Relaxed crystal structures

HfGeN2 (R3m), relaxed in r2SCAN+rVV10:
{"group": "R3m", "cell": {"a": 3.21, "c": 18.904}, "sites": [["Hf", "3a", 0, 0, 0], ["Ge", "3a", 0, 0, 0.5218], ["N", "3a", 0, 0, 0.2496], ["N", "3a", 0, 0, 0.7108]]}

TlGePS (Pmn21), relaxed in r2SCAN+rVV10:
{"group": "Pmn2_1", "cell": {"a": 3.695, "b": 9.134, "c": 5.905}, "sites": [["Ge", "2a", 0, 0.0809, 0], ["P", "2a", 0, 0.0642, 0.397], ["S", "2a", 0, 0.3154, 0.9297], ["Tl", "2a", 0, 0.6484, 1.0373]]}

PbGeS2 (P1), relaxed in r2SCAN+rVV10:
{"group": "P1", "cell": {"a": 5.838, "b": 5.832, "c": 5.968, "alpha": 104.45, "beta": 100.91, "gamma": 89.51}, "sites": [["Pb", "1a", 0.142, 0.02, 0.768], ["Ge", "1a", 0.6836, 0.5274, 0.7076], ["S", "1a", 0.663, 0.9412, 0.7], ["S", "1a", 0.0864, 0.469, 0.667], ["Pb", "1a", 0.5796, -0.1414, 0.218], ["Ge", "1a", 1.0966, 0.4207, 0.2623], ["S", "1a", 1.0772, 0.8322, 0.2795], ["S", "1a", 0.5187, 0.3779, 0.3024]]}

PbGeS2 (P-1), relaxed in r2SCAN+rVV10:
{"group": "P-1", "cell": {"a": 5.794, "b": 5.862, "c": 6.08, "alpha": 108.13, "beta": 102.92, "gamma": 91.27}, "sites": [["Pb", "2i", 0.3183, 0.6238, 0.2732], ["Ge", "2i", 0.8646, 0.1117, 0.2335], ["S", "2i", 0.8128, 0.5111, 0.2164], ["S", "2i", 0.2722, 0.0901, 0.1901]]}

PbGeS2 (P21), relaxed in r2SCAN+rVV10:
{"group": "P2_1", "cell": {"a": 5.814, "b": 5.813, "c": 5.842, "beta": 102.9}, "sites": [["Pb", "2a", 0.5559, 0.488, 0.2748], ["Ge", "2a", 0.0139, 0.0152, 0.2329], ["S", "2a", 0.6065, -0.0147, 0.2284], ["S", "2a", 0.021, 0.4267, 0.1688]]}
